Relaxed structures from a DFT study of interstitial H near the interface of h-BN on monolayer MoS2

They can include metastable forms and reference structures, such as a clean host or a free molecule. Learned potentials proposed many of the starting structures, and made any amorphous part.

A periodic cell (B126HMo26N126S52, charge +1), relaxed in r2SCAN+rVV10:
331
Lattice="11.4384 0 0 0 19.8119 0 0 0 16.3476" pbc="T T T"
S 2.396 0.329 1.526
S 10.753 1.088 1.528
S 7.673 1.846 1.529
S 4.593 2.61 1.531
S 1.514 3.372 1.532
S 9.875 4.131 1.532
S 6.794 4.893 1.532
S 3.712 5.656 1.532
S 0.636 6.416 1.531
S 8.996 7.178 1.531
S 5.914 7.939 1.53
S 2.834 8.697 1.528
S 11.193 9.458 1.526
S 8.113 10.222 1.526
S 5.035 10.982 1.524
S 1.954 11.738 1.518
S 10.307 12.504 1.517
S 7.231 13.271 1.521
S 4.16 14.033 1.516
S 1.074 14.799 1.496
S 9.424 15.566 1.515
S 6.354 16.327 1.519
S 3.281 17.093 1.517
S 0.191 17.858 1.517
S 8.55 18.615 1.522
S 5.476 19.377 1.525
Mo 8.993 0.575 3.082
Mo 5.914 1.337 3.084
Mo 2.834 2.101 3.085
Mo 11.194 2.862 3.086
Mo 8.114 3.623 3.088
Mo 5.033 4.386 3.088
Mo 1.954 5.149 3.088
Mo 10.315 5.909 3.088
Mo 7.235 6.672 3.088
Mo 4.154 7.433 3.087
Mo 1.075 8.194 3.085
Mo 9.435 8.957 3.084
Mo 6.354 9.718 3.083
Mo 3.274 10.478 3.079
Mo 0.193 11.24 3.075
Mo 8.551 12.004 3.076
Mo 5.473 12.764 3.075
Mo 2.394 13.526 3.062
Mo 10.75 14.291 3.061
Mo 7.67 15.053 3.073
Mo 4.594 15.815 3.071
Mo 1.514 16.579 3.062
Mo 9.87 17.341 3.072
Mo 6.793 18.102 3.078
Mo 3.715 18.866 3.077
Mo 0.635 19.628 3.078
S 2.395 0.32 4.636
S 10.754 1.08 4.638
S 7.674 1.841 4.641
S 4.593 2.606 4.642
S 1.514 3.369 4.643
S 9.876 4.13 4.644
S 6.794 4.893 4.644
S 3.712 5.657 4.644
S 0.636 6.419 4.644
S 8.997 7.182 4.643
S 5.914 7.944 4.642
S 2.833 8.705 4.64
S 11.194 9.468 4.637
S 8.115 10.23 4.637
S 5.033 10.989 4.635
S 1.953 11.753 4.627
S 10.312 12.517 4.625
S 7.231 13.275 4.63
S 4.15 14.035 4.624
S 1.072 14.799 4.613
S 9.432 15.559 4.623
S 6.352 16.321 4.63
S 3.272 17.084 4.625
S 0.195 17.845 4.626
S 8.553 18.606 4.634
S 5.474 19.369 4.636
N 8.519 0.209 7.946
N 1.165 1.623 7.95
B 2.256 7.283 7.945
N 1.165 8.227 7.927
B 1.438 9.642 7.936
N 2.8 10.114 7.943
B 10.425 10.113 7.949
N 0.349 10.586 7.949
N 6.885 11.529 7.944
B 7.157 12.944 7.944
B 6.339 15.303 7.947
N 7.702 15.774 7.938
B 7.974 17.19 7.93
B 5.522 17.662 7.94
N 9.337 17.66 7.947
N 6.884 18.133 7.92
B 9.608 19.077 7.946
B 7.157 19.55 7.937
B 4.706 0.209 7.952
B 2.255 0.68 7.954
N 6.068 0.681 7.958
N 3.617 1.152 7.959
B 11.242 1.153 7.956
B 8.791 1.625 7.981
B 6.341 2.096 8.002
N 10.153 2.096 7.978
B 3.891 2.568 7.982
N 7.702 2.568 8.023
B 1.438 3.039 7.959
N 5.252 3.039 8.021
N 2.801 3.51 7.973
B 10.425 3.511 7.995
N 0.348 3.982 7.971
B 5.524 4.454 8.044
N 9.335 4.454 8.039
B 3.074 4.925 7.982
B 0.621 5.397 7.966
N 4.435 5.396 8.022
N 1.983 5.868 7.956
B 9.607 5.869 8.022
N 10.969 6.34 7.978
B 4.707 6.811 8.007
N 8.518 6.812 8.039
N 6.068 7.283 8.032
N 3.618 7.754 7.962
B 11.242 7.755 7.953
B 8.79 8.225 7.994
B 6.34 8.697 7.991
N 10.152 8.698 7.96
B 3.89 9.169 7.953
N 7.701 9.169 7.982
N 5.251 9.641 7.963
B 7.974 10.584 7.954
B 5.523 11.056 7.953
N 9.336 11.057 7.952
B 3.072 11.529 7.968
B 0.621 12.001 7.981
N 4.433 12.002 7.967
N 1.983 12.473 8.002
B 9.609 12.472 7.963
N 10.971 12.944 7.997
B 4.705 13.416 7.976
N 8.52 13.416 7.955
B 2.255 13.887 8.02
N 6.067 13.888 7.954
N 3.616 14.36 8.014
B 11.242 14.359 8.012
N 1.165 14.831 8.046
B 8.791 14.83 7.959
N 10.154 15.302 7.995
B 3.888 15.775 7.996
B 1.438 16.247 8.023
N 5.249 16.246 7.96
N 2.799 16.718 8.015
B 10.425 16.718 7.982
N 0.348 17.189 8.008
B 3.071 18.133 7.978
B 0.621 18.605 7.976
N 4.433 18.605 7.952
N 1.982 19.076 7.972
N 10.97 19.548 7.956
B 7.974 3.983 8.051
N 6.885 4.925 8.075
B 7.157 6.339 8.055
B 1.165 14.831 11.115
B 2.798 10.11 11.248
B 0.347 10.58 11.24
B 9.334 11.054 11.248
N 3.071 11.529 11.239
N 0.62 12 11.223
B 4.434 11.999 11.241
B 1.982 12.466 11.205
N 9.608 12.472 11.239
B 10.967 12.938 11.205
N 4.706 13.416 11.239
B 8.517 13.415 11.239
N 2.253 13.888 11.185
B 6.069 13.887 11.245
B 3.622 14.36 11.205
N 11.243 14.359 11.186
N 8.791 14.831 11.238
N 6.34 15.303 11.25
B 10.148 15.306 11.205
N 3.889 15.774 11.223
B 7.701 15.776 11.244
N 1.437 16.244 11.185
B 5.253 16.248 11.239
B 2.804 16.721 11.205
N 10.424 16.718 11.221
B 0.344 17.195 11.204
N 7.973 17.189 11.25
B 9.333 17.664 11.238
N 3.071 18.132 11.238
N 0.62 18.604 11.238
B 4.434 18.607 11.246
B 1.982 19.078 11.24
B 10.967 19.55 11.246
N 4.704 0.207 11.257
B 8.517 0.21 11.253
N 2.253 0.678 11.255
B 6.066 0.681 11.255
B 3.615 1.152 11.255
N 11.24 1.15 11.257
B 1.163 1.623 11.255
N 8.789 1.622 11.258
N 6.338 2.094 11.258
B 10.151 2.095 11.257
N 3.887 2.565 11.259
B 7.7 2.567 11.256
N 1.436 3.037 11.259
B 5.248 3.038 11.257
B 2.797 3.509 11.258
N 10.423 3.509 11.259
B 0.346 3.981 11.258
N 7.972 3.981 11.258
N 5.521 4.452 11.258
B 9.334 4.452 11.257
N 3.069 4.924 11.259
B 6.882 4.924 11.257
N 0.619 5.395 11.259
B 4.431 5.395 11.258
B 1.98 5.866 11.258
N 9.606 5.867 11.259
N 7.155 6.34 11.259
B 10.967 6.338 11.257
N 4.704 6.811 11.259
B 8.517 6.81 11.258
N 2.253 7.282 11.259
B 6.066 7.282 11.258
B 3.615 7.753 11.258
N 11.24 7.754 11.258
B 1.163 8.223 11.255
N 8.789 8.226 11.259
N 6.338 8.698 11.26
B 10.151 8.695 11.255
N 3.887 9.17 11.258
B 7.7 9.168 11.258
N 1.436 9.641 11.252
B 5.249 9.64 11.257
N 10.424 10.113 11.252
N 7.973 10.586 11.259
N 5.522 11.057 11.257
B 6.884 11.527 11.254
N 7.157 12.944 11.254
N 5.522 17.661 11.251
B 6.884 18.135 11.251
N 9.607 19.076 11.251
N 7.156 19.548 11.256
H 1.149 14.822 13.162
N 1.156 14.826 14.201
N 6.881 4.922 14.441
B 1.441 16.306 14.448
N 6.064 0.678 14.55
B 8.786 1.624 14.528
B 6.337 2.096 14.508
N 10.147 2.095 14.535
B 3.886 2.568 14.534
N 7.698 2.565 14.488
N 5.248 3.036 14.494
N 2.796 3.508 14.545
B 10.42 3.511 14.52
N 0.343 3.981 14.546
B 7.97 3.981 14.463
B 5.52 4.451 14.471
N 9.331 4.452 14.477
B 3.069 4.923 14.534
B 0.616 5.395 14.55
N 4.43 5.393 14.494
B 9.603 5.866 14.493
B 7.153 6.335 14.46
N 10.964 6.339 14.536
B 4.703 6.805 14.508
N 8.513 6.809 14.476
N 6.063 7.278 14.483
B 8.785 8.22 14.52
B 6.335 8.689 14.524
N 7.695 9.164 14.533
B 0.613 11.988 14.524
N 1.979 12.467 14.512
N 10.959 12.939 14.516
B 4.709 13.402 14.547
B 2.295 13.841 14.452
B 11.173 14.334 14.462
N 3.61 14.353 14.496
N 10.141 15.296 14.514
B 3.886 15.774 14.505
N 5.237 16.241 14.544
N 2.791 16.719 14.495
B 10.411 16.72 14.519
N 0.341 17.19 14.502
B 3.069 18.147 14.543
B 0.614 18.619 14.546
B 4.702 0.212 14.56
N 8.514 0.205 14.559
B 2.251 0.686 14.566
N 3.612 1.151 14.558
B 11.236 1.156 14.561
N 1.16 1.623 14.57
B 1.433 3.04 14.559
N 1.978 5.866 14.56
B 2.251 7.278 14.569
N 3.613 7.75 14.553
B 11.236 7.751 14.559
N 1.16 8.225 14.585
N 10.147 8.696 14.552
B 3.886 9.16 14.565
B 1.434 9.634 14.577
N 5.245 9.635 14.555
N 2.796 10.108 14.577
B 10.417 10.106 14.563
N 0.343 10.586 14.56
B 7.965 10.575 14.565
B 5.519 11.045 14.568
N 9.328 11.052 14.568
B 3.075 11.511 14.556
N 6.877 11.523 14.576
N 4.428 11.995 14.558
B 9.588 12.459 14.56
B 7.146 12.934 14.576
N 8.509 13.41 14.568
N 6.06 13.882 14.565
B 8.768 14.822 14.56
B 6.329 15.296 14.564
N 7.689 15.769 14.573
B 7.963 17.186 14.573
B 5.515 17.662 14.565
N 9.33 17.654 14.556
N 6.877 18.128 14.582
N 4.427 18.604 14.563
N 1.976 19.076 14.552
B 9.601 19.078 14.561
B 7.151 19.548 14.566
N 10.963 19.548 14.562

A periodic cell (B126HMo26N126S52, charge +1), relaxed in r2SCAN+rVV10:
331
Lattice="11.4384 0 0 0 19.8119 0 0 0 16.3476" pbc="T T T"
S 1.852 0.561 1.534
S 10.211 1.322 1.531
S 7.13 2.087 1.528
S 4.051 2.849 1.528
S 0.974 3.61 1.526
S 9.331 4.373 1.525
S 6.25 5.137 1.523
S 3.174 5.899 1.523
S 0.096 6.662 1.523
S 8.452 7.424 1.522
S 5.372 8.184 1.522
S 2.294 8.947 1.523
S 10.652 9.711 1.524
S 7.572 10.47 1.524
S 4.491 11.231 1.526
S 1.41 11.996 1.53
S 9.771 12.758 1.53
S 6.692 13.518 1.53
S 3.609 14.282 1.534
S 0.529 15.045 1.538
S 8.892 15.805 1.535
S 5.812 16.568 1.535
S 2.73 17.33 1.54
S 11.09 18.089 1.538
S 8.012 18.851 1.533
S 4.931 19.614 1.534
Mo 0.091 0.056 3.09
Mo 8.45 0.818 3.086
Mo 5.371 1.582 3.085
Mo 2.293 2.342 3.085
Mo 10.651 3.104 3.083
Mo 7.57 3.868 3.081
Mo 4.492 4.63 3.08
Mo 1.415 5.391 3.079
Mo 9.772 6.154 3.079
Mo 6.691 6.916 3.078
Mo 3.613 7.676 3.078
Mo 0.534 8.439 3.079
Mo 8.892 9.2 3.079
Mo 5.811 9.96 3.079
Mo 2.732 10.723 3.081
Mo 11.09 11.486 3.083
Mo 8.011 12.246 3.083
Mo 4.931 13.008 3.085
Mo 1.85 13.772 3.09
Mo 10.209 14.534 3.09
Mo 7.132 15.296 3.089
Mo 4.052 16.059 3.092
Mo 0.97 16.821 3.095
Mo 9.33 17.582 3.091
Mo 6.252 18.345 3.089
Mo 3.172 19.108 3.091
S 1.852 0.567 4.644
S 10.209 1.328 4.642
S 7.13 2.092 4.639
S 4.052 2.854 4.638
S 0.974 3.614 4.638
S 9.33 4.377 4.636
S 6.25 5.14 4.635
S 3.174 5.901 4.635
S 0.095 6.663 4.634
S 8.451 7.424 4.634
S 5.372 8.183 4.634
S 2.294 8.944 4.635
S 10.652 9.707 4.635
S 7.572 10.466 4.636
S 4.492 11.226 4.637
S 1.41 11.989 4.64
S 9.77 12.752 4.641
S 6.693 13.513 4.641
S 3.612 14.277 4.644
S 0.529 15.041 4.648
S 8.891 15.804 4.646
S 5.814 16.568 4.645
S 2.732 17.331 4.649
S 11.088 18.092 4.648
S 8.011 18.855 4.644
S 4.933 19.619 4.644
N 4.593 5.323 7.946
B 4.866 6.738 7.936
N 6.228 7.21 7.949
N 3.775 7.682 7.924
B 6.5 8.625 7.945
B 4.048 9.097 7.935
B 1.597 9.568 7.949
N 5.41 9.57 7.942
B 10.584 10.039 7.95
N 9.494 10.984 7.944
N 9.493 17.587 7.936
B 9.766 19.005 7.944
B 4.864 0.136 7.955
N 8.678 0.135 7.959
B 2.413 0.609 7.962
N 6.226 0.606 7.954
N 3.775 1.078 7.951
B 11.4 1.082 7.985
N 1.324 1.551 7.985
B 8.95 1.552 7.996
B 6.5 2.023 7.97
N 10.312 2.023 8.023
B 4.048 2.496 7.953
N 7.862 2.494 8.009
B 1.596 2.968 7.997
N 5.41 2.965 7.961
N 2.958 3.438 7.971
B 10.584 3.439 8.047
N 0.507 3.909 8.041
B 8.134 3.909 8.03
B 5.683 4.381 7.968
B 3.231 4.853 7.962
N 7.045 4.851 8.005
B 0.779 5.325 8.021
N 2.14 5.796 7.979
B 9.767 5.795 8.045
B 7.317 6.266 7.991
N 11.128 6.267 8.036
N 8.678 6.738 8.019
B 2.413 7.21 7.951
B 11.401 7.681 7.99
N 1.324 8.154 7.959
B 8.95 8.152 7.981
N 10.312 8.625 7.976
N 7.861 9.097 7.955
N 2.959 10.042 7.953
N 0.508 10.513 7.952
B 8.132 10.511 7.952
B 5.682 10.984 7.976
B 3.232 11.455 7.993
N 7.043 11.457 7.976
B 0.78 11.926 7.971
N 4.593 11.928 8.019
N 2.142 12.4 8.015
B 9.766 12.398 7.951
B 7.314 12.87 7.991
N 11.129 12.871 7.968
B 4.865 13.341 8.047
N 8.676 13.343 7.97
B 2.415 13.812 8.044
N 6.225 13.815 8.04
B 11.399 14.284 7.982
N 1.324 14.758 8.042
B 8.947 14.757 7.964
B 6.497 15.228 8.021
N 10.311 15.229 7.963
N 7.858 15.701 7.982
B 1.596 16.172 8.015
N 5.407 16.172 8.046
B 10.581 16.644 7.952
N 0.507 17.115 7.984
B 8.13 17.116 7.954
B 5.68 17.587 7.995
B 3.23 18.061 8
N 7.041 18.059 7.963
B 0.779 18.534 7.964
N 4.591 18.53 7.988
N 2.141 19.003 7.977
B 7.315 19.476 7.952
N 11.129 19.476 7.958
N 9.495 4.38 8.066
N 3.775 14.286 8.081
B 4.048 15.699 8.061
N 2.957 16.644 8.059
N 4.877 0.131 11.239
B 8.684 0.137 11.24
N 2.423 0.597 11.248
B 6.239 0.607 11.243
B 3.787 1.076 11.246
N 11.409 1.074 11.24
B 1.332 1.548 11.247
N 8.958 1.546 11.247
N 6.508 2.017 11.25
B 10.318 2.022 11.246
B 7.869 2.492 11.25
B 3.783 7.671 11.25
N 11.409 7.673 11.25
B 1.332 8.142 11.248
N 6.506 8.618 11.25
B 10.319 8.613 11.248
N 4.056 9.088 11.247
B 7.868 9.086 11.249
N 1.605 9.559 11.243
B 5.418 9.558 11.248
B 2.967 10.025 11.241
N 10.592 10.031 11.244
B 0.515 10.494 11.239
N 8.141 10.504 11.247
N 5.691 10.977 11.247
B 9.501 10.969 11.242
N 3.241 11.444 11.236
B 7.053 11.445 11.246
N 0.789 11.915 11.23
B 4.603 11.915 11.242
B 2.151 12.372 11.226
N 9.775 12.389 11.236
B 11.133 12.845 11.227
N 7.327 12.865 11.245
N 4.875 13.337 11.244
B 8.688 13.331 11.241
N 2.424 13.801 11.235
B 6.241 13.806 11.242
B 3.794 14.272 11.24
N 11.411 14.273 11.235
N 8.965 14.752 11.242
N 6.515 15.224 11.236
B 10.316 15.219 11.241
N 4.065 15.696 11.235
B 7.875 15.697 11.236
B 5.438 16.171 11.227
N 10.592 16.641 11.237
N 8.144 17.112 11.232
N 5.696 17.584 11.231
B 9.494 17.593 11.227
N 3.247 18.056 11.237
B 7.058 18.061 11.234
N 0.787 18.529 11.239
B 4.618 18.536 11.229
B 2.154 19.008 11.244
N 9.776 19 11.232
N 7.326 19.471 11.241
B 11.128 19.484 11.231
N 4.056 2.485 11.252
N 1.605 2.957 11.252
B 5.418 2.961 11.251
B 2.967 3.431 11.252
N 10.592 3.431 11.251
B 0.515 3.903 11.252
N 8.14 3.903 11.253
N 5.689 4.373 11.253
B 9.502 4.376 11.252
N 3.239 4.843 11.253
B 7.051 4.846 11.253
N 0.788 5.315 11.252
B 4.6 5.316 11.253
B 2.149 5.787 11.252
N 9.774 5.788 11.252
N 7.323 6.26 11.252
B 11.136 6.258 11.252
N 4.872 6.73 11.252
B 8.685 6.73 11.252
N 2.422 7.201 11.25
B 6.234 7.202 11.251
N 8.957 8.146 11.25
B 1.324 14.684 11.272
B 3.033 16.66 11.272
B 0.47 17.154 11.277
N 1.609 16.166 11.517
H 1.618 16.16 12.558
N 9.505 4.37 14.438
N 8.687 0.125 14.546
N 6.236 0.597 14.547
B 11.41 1.073 14.531
N 1.333 1.542 14.529
B 8.96 1.543 14.508
B 6.51 2.014 14.532
N 10.322 2.013 14.483
N 7.871 2.484 14.492
B 1.605 2.959 14.509
N 5.42 2.956 14.542
N 2.967 3.428 14.534
B 10.594 3.429 14.456
N 0.517 3.9 14.463
B 8.144 3.9 14.473
B 5.693 4.372 14.535
B 3.24 4.844 14.54
N 7.054 4.842 14.499
B 0.789 5.315 14.48
N 2.15 5.786 14.522
B 9.777 5.786 14.457
B 7.327 6.257 14.511
N 11.138 6.258 14.465
N 8.688 6.728 14.483
B 2.423 7.201 14.547
B 11.41 7.671 14.509
N 1.333 8.145 14.537
B 8.96 8.143 14.518
N 10.321 8.616 14.522
N 7.87 9.087 14.542
B 1.607 9.558 14.546
N 2.968 10.032 14.541
B 10.593 10.029 14.547
N 0.517 10.504 14.546
B 8.142 10.501 14.543
B 5.692 10.973 14.517
B 3.242 11.444 14.508
N 7.052 11.447 14.517
B 0.789 11.915 14.542
N 4.602 11.919 14.479
N 2.151 12.39 14.504
B 7.324 12.86 14.505
B 4.876 13.33 14.461
N 8.685 13.333 14.533
B 2.427 13.799 14.51
N 6.235 13.805 14.46
N 3.784 14.276 14.458
B 6.507 15.218 14.485
B 4.06 15.687 14.494
N 7.867 15.691 14.524
N 5.416 16.162 14.475
N 2.965 16.633 14.539
B 5.69 17.578 14.521
N 7.051 18.049 14.54
N 4.6 18.521 14.538
B 4.874 0.128 14.557
B 2.423 0.602 14.563
N 3.784 1.069 14.561
B 4.058 2.487 14.552
N 4.602 5.314 14.556
B 4.875 6.729 14.565
N 6.237 7.2 14.552
N 3.785 7.673 14.573
B 6.509 8.615 14.552
B 4.058 9.087 14.559
N 5.419 9.56 14.552
N 9.504 10.975 14.552
B 9.774 12.387 14.554
N 11.138 12.862 14.555
B 11.406 14.272 14.577
N 1.335 14.749 14.555
B 8.955 14.746 14.552
N 10.32 15.219 14.586
B 1.607 16.161 14.634
B 10.587 16.634 14.613
N 0.518 17.105 14.621
B 8.139 17.106 14.557
N 9.502 17.578 14.593
B 3.241 18.055 14.562
B 0.788 18.528 14.604
N 2.15 18.993 14.577
B 9.775 18.996 14.579
B 7.325 19.466 14.55
N 11.138 19.466 14.575

A periodic cell (B126HMo26N126S52, charge +1), relaxed in r2SCAN+rVV10:
331
Lattice="11.4384 0 0 0 19.8119 0 0 0 16.3476" pbc="T T T"
S 2.044 0.036 1.52
S 10.404 0.793 1.523
S 7.329 1.554 1.525
S 4.249 2.319 1.526
S 1.168 3.078 1.529
S 9.527 3.837 1.53
S 6.447 4.601 1.532
S 3.368 5.363 1.532
S 0.29 6.122 1.533
S 8.647 6.884 1.535
S 5.567 7.646 1.535
S 2.49 8.406 1.533
S 10.849 9.168 1.533
S 7.768 9.929 1.535
S 4.688 10.687 1.532
S 1.608 11.447 1.529
S 9.966 12.212 1.53
S 6.889 12.971 1.529
S 3.808 13.728 1.521
S 0.722 14.494 1.52
S 9.085 15.261 1.523
S 6.013 16.023 1.518
S 2.926 16.788 1.498
S 11.278 17.555 1.517
S 8.208 18.316 1.52
S 5.133 19.082 1.517
Mo 8.646 0.28 3.078
Mo 5.569 1.043 3.077
Mo 2.489 1.806 3.079
Mo 10.846 2.565 3.083
Mo 7.767 3.327 3.085
Mo 4.688 4.091 3.086
Mo 1.609 4.852 3.087
Mo 9.968 5.612 3.089
Mo 6.887 6.376 3.091
Mo 3.808 7.138 3.09
Mo 0.731 7.899 3.089
Mo 9.089 8.661 3.091
Mo 6.007 9.423 3.091
Mo 2.929 10.184 3.088
Mo 11.289 10.946 3.087
Mo 8.208 11.708 3.087
Mo 5.127 12.467 3.082
Mo 2.047 13.23 3.078
Mo 10.405 13.993 3.079
Mo 7.327 14.754 3.077
Mo 4.247 15.516 3.064
Mo 1.165 16.28 3.064
Mo 9.524 17.043 3.074
Mo 6.448 17.805 3.072
Mo 3.368 18.569 3.064
Mo 0.286 19.331 3.074
S 2.05 0.023 4.628
S 10.405 0.784 4.635
S 7.327 1.546 4.636
S 4.249 2.31 4.636
S 1.169 3.071 4.639
S 9.527 3.83 4.642
S 6.447 4.594 4.644
S 3.368 5.358 4.644
S 0.291 6.119 4.645
S 8.649 6.882 4.647
S 5.566 7.646 4.648
S 2.489 8.409 4.646
S 10.851 9.171 4.646
S 7.769 9.934 4.646
S 4.686 10.695 4.644
S 1.609 11.457 4.641
S 9.969 12.22 4.64
S 6.886 12.98 4.639
S 3.807 13.743 4.63
S 0.728 14.507 4.629
S 9.084 15.266 4.632
S 6.003 16.026 4.626
S 2.927 16.789 4.615
S 11.285 17.55 4.626
S 8.205 18.312 4.631
S 5.126 19.074 4.626
N 8.623 0.302 7.92
N 6.171 0.774 7.943
B 11.346 1.246 7.949
B 8.895 1.719 7.94
N 10.257 2.19 7.949
N 2.904 3.604 7.949
N 2.904 10.208 7.932
B 3.177 11.623 7.943
N 8.623 13.51 7.949
B 8.895 14.925 7.95
B 8.078 17.284 7.944
N 9.44 17.755 7.944
N 6.988 18.227 7.949
B 9.713 19.171 7.936
B 7.261 19.643 7.933
B 4.809 0.303 7.968
B 2.359 0.774 7.974
N 3.72 1.245 7.966
N 1.27 1.717 7.956
B 6.444 2.191 7.952
B 3.993 2.662 7.953
N 7.806 2.662 7.961
B 1.542 3.134 7.954
N 5.355 3.133 7.962
B 10.529 3.606 7.981
N 0.452 4.077 7.974
B 8.079 4.078 8.007
B 5.629 4.549 7.991
N 9.44 4.549 8.024
B 3.177 5.021 7.961
N 6.99 5.02 8.031
B 0.724 5.493 7.989
N 4.539 5.491 7.983
N 2.087 5.963 7.968
B 9.712 5.964 8.05
N 11.074 6.435 8.031
B 4.812 6.906 7.994
B 2.359 7.378 7.965
N 6.173 7.377 8.036
N 3.722 7.849 7.964
B 11.346 7.85 8.013
N 1.269 8.321 7.971
B 6.445 8.792 8.018
N 10.256 8.793 8.033
B 3.994 9.264 7.954
N 7.806 9.264 8.038
B 1.542 9.736 7.95
N 5.356 9.735 7.974
B 10.529 10.207 7.99
N 0.452 10.68 7.957
B 8.078 10.678 7.995
B 5.628 11.15 7.961
N 9.44 11.151 7.983
N 6.989 11.623 7.968
B 0.725 12.095 7.955
N 4.538 12.096 7.95
N 2.087 12.568 7.958
B 9.712 12.565 7.959
B 7.261 13.037 7.955
N 11.075 13.039 7.961
B 4.81 13.51 7.971
B 2.359 13.982 7.99
N 6.171 13.983 7.966
N 3.721 14.455 8.006
B 11.347 14.453 7.977
N 1.27 14.926 8.011
B 6.444 15.397 7.971
N 10.258 15.397 7.968
B 3.993 15.869 8.02
N 7.805 15.869 7.952
B 1.542 16.34 8.022
N 5.354 16.341 8.006
N 2.904 16.812 8.048
B 10.53 16.812 7.971
N 0.453 17.283 8.009
B 5.626 17.756 7.985
B 3.176 18.228 8.021
B 0.725 18.699 7.99
N 4.537 18.699 8.004
N 2.086 19.17 8.01
N 11.075 19.641 7.955
B 7.262 6.435 8.054
N 8.623 6.906 8.078
B 8.895 8.321 8.055
B 2.904 16.811 11.116
N 4.81 0.301 11.237
N 2.359 0.772 11.237
B 6.173 0.775 11.245
B 3.721 1.247 11.239
N 11.346 1.245 11.249
B 1.268 1.719 11.245
B 2.086 12.561 11.245
N 4.81 13.509 11.243
N 2.359 13.98 11.227
B 6.174 13.979 11.245
B 3.721 14.446 11.209
N 11.347 14.453 11.244
B 1.268 14.919 11.209
N 6.445 15.397 11.242
B 10.257 15.395 11.244
N 3.993 15.869 11.188
B 7.808 15.868 11.249
N 1.544 16.34 11.187
B 5.361 16.34 11.207
N 10.53 16.812 11.24
B 0.449 17.286 11.206
N 5.628 17.755 11.223
B 9.44 17.756 11.245
N 3.176 18.225 11.185
B 6.992 18.229 11.24
N 0.725 18.698 11.221
B 4.543 18.702 11.204
B 2.084 19.175 11.204
N 9.713 19.17 11.25
B 11.072 19.645 11.237
B 8.623 0.304 11.25
N 8.895 1.716 11.255
N 6.444 2.188 11.255
B 10.256 2.19 11.252
N 3.993 2.659 11.254
B 7.806 2.662 11.254
N 1.542 3.131 11.256
B 5.355 3.132 11.254
B 2.903 3.604 11.255
N 10.529 3.603 11.257
B 0.452 4.076 11.257
N 8.078 4.074 11.257
N 5.626 4.546 11.258
B 9.439 4.547 11.256
N 3.175 5.017 11.26
B 6.988 5.019 11.256
N 0.724 5.489 11.26
B 4.537 5.49 11.258
B 2.086 5.961 11.259
N 9.712 5.961 11.259
N 7.26 6.433 11.259
B 11.073 6.433 11.26
N 4.809 6.904 11.26
B 8.622 6.904 11.259
N 2.358 7.376 11.261
B 6.171 7.376 11.259
B 3.72 7.847 11.26
N 11.346 7.848 11.262
B 1.269 8.319 11.261
N 8.895 8.32 11.263
N 6.443 8.792 11.262
B 10.256 8.791 11.262
N 3.992 9.263 11.262
B 7.805 9.262 11.262
N 1.542 9.735 11.262
B 5.354 9.733 11.261
B 2.903 10.204 11.259
N 10.529 10.207 11.265
B 0.452 10.676 11.26
N 8.078 10.679 11.266
B 9.44 11.149 11.264
N 5.627 11.15 11.263
N 3.176 11.622 11.257
B 6.989 11.62 11.262
N 0.725 12.094 11.258
B 4.538 12.091 11.252
N 9.712 12.566 11.265
N 7.261 13.038 11.262
B 11.074 13.034 11.254
B 8.623 13.508 11.26
N 8.896 14.925 11.259
N 8.079 17.283 11.252
N 7.262 19.642 11.251
H 2.908 16.804 13.163
N 2.904 16.805 14.202
N 8.627 6.9 14.442
B 2.36 0.785 14.548
N 7.81 2.656 14.545
B 10.532 3.602 14.527
N 0.454 4.072 14.539
B 8.083 4.074 14.502
B 5.632 4.546 14.525
N 9.444 4.543 14.486
N 6.993 5.014 14.483
B 0.727 5.489 14.528
N 4.542 5.486 14.536
B 9.716 5.959 14.467
B 7.266 6.429 14.464
N 11.076 6.43 14.488
B 4.815 6.901 14.527
N 6.176 7.371 14.485
B 11.348 7.844 14.508
B 8.898 8.313 14.467
B 6.449 8.783 14.504
N 10.259 8.787 14.491
N 7.809 9.256 14.486
N 5.359 9.727 14.55
B 10.531 10.198 14.533
B 8.081 10.667 14.531
N 9.441 11.142 14.543
B 2.359 13.966 14.522
N 3.725 14.445 14.515
N 1.267 14.917 14.507
B 4.041 15.819 14.46
B 1.481 16.312 14.453
N 5.357 16.331 14.511
N 0.448 17.274 14.502
B 5.633 17.752 14.52
B 3.187 18.284 14.453
B 0.718 18.698 14.511
N 4.537 18.697 14.508
N 2.087 19.168 14.502
N 11.077 19.632 14.547
B 4.815 0.313 14.552
N 8.623 0.294 14.582
N 6.173 0.77 14.57
N 3.722 1.243 14.557
B 11.347 1.244 14.557
N 1.271 1.714 14.561
B 8.897 1.715 14.562
B 6.449 2.19 14.559
N 10.26 2.183 14.555
B 3.997 2.664 14.565
B 1.544 3.134 14.562
N 5.359 3.129 14.553
N 2.906 3.601 14.57
B 3.18 5.018 14.558
N 2.089 5.959 14.552
B 2.362 7.373 14.556
N 3.724 7.844 14.558
N 1.272 8.316 14.55
B 3.997 9.256 14.568
B 1.544 9.729 14.57
N 2.907 10.203 14.589
N 0.454 10.675 14.565
B 5.632 11.138 14.566
B 3.18 11.613 14.579
N 6.992 11.613 14.561
B 0.724 12.084 14.567
N 4.542 12.086 14.579
N 2.09 12.564 14.561
B 9.711 12.553 14.57
B 7.265 13.023 14.576
N 11.074 13.03 14.568
B 4.821 13.489 14.562
N 8.624 13.501 14.582
N 6.174 13.973 14.568
B 11.334 14.437 14.553
B 8.893 14.912 14.578
B 6.455 15.38 14.56
N 10.256 15.388 14.56
N 7.806 15.86 14.574
B 10.514 16.8 14.551
B 8.075 17.274 14.57
N 9.436 17.747 14.569
N 6.983 18.219 14.557
B 9.71 19.164 14.568
B 7.262 19.64 14.572
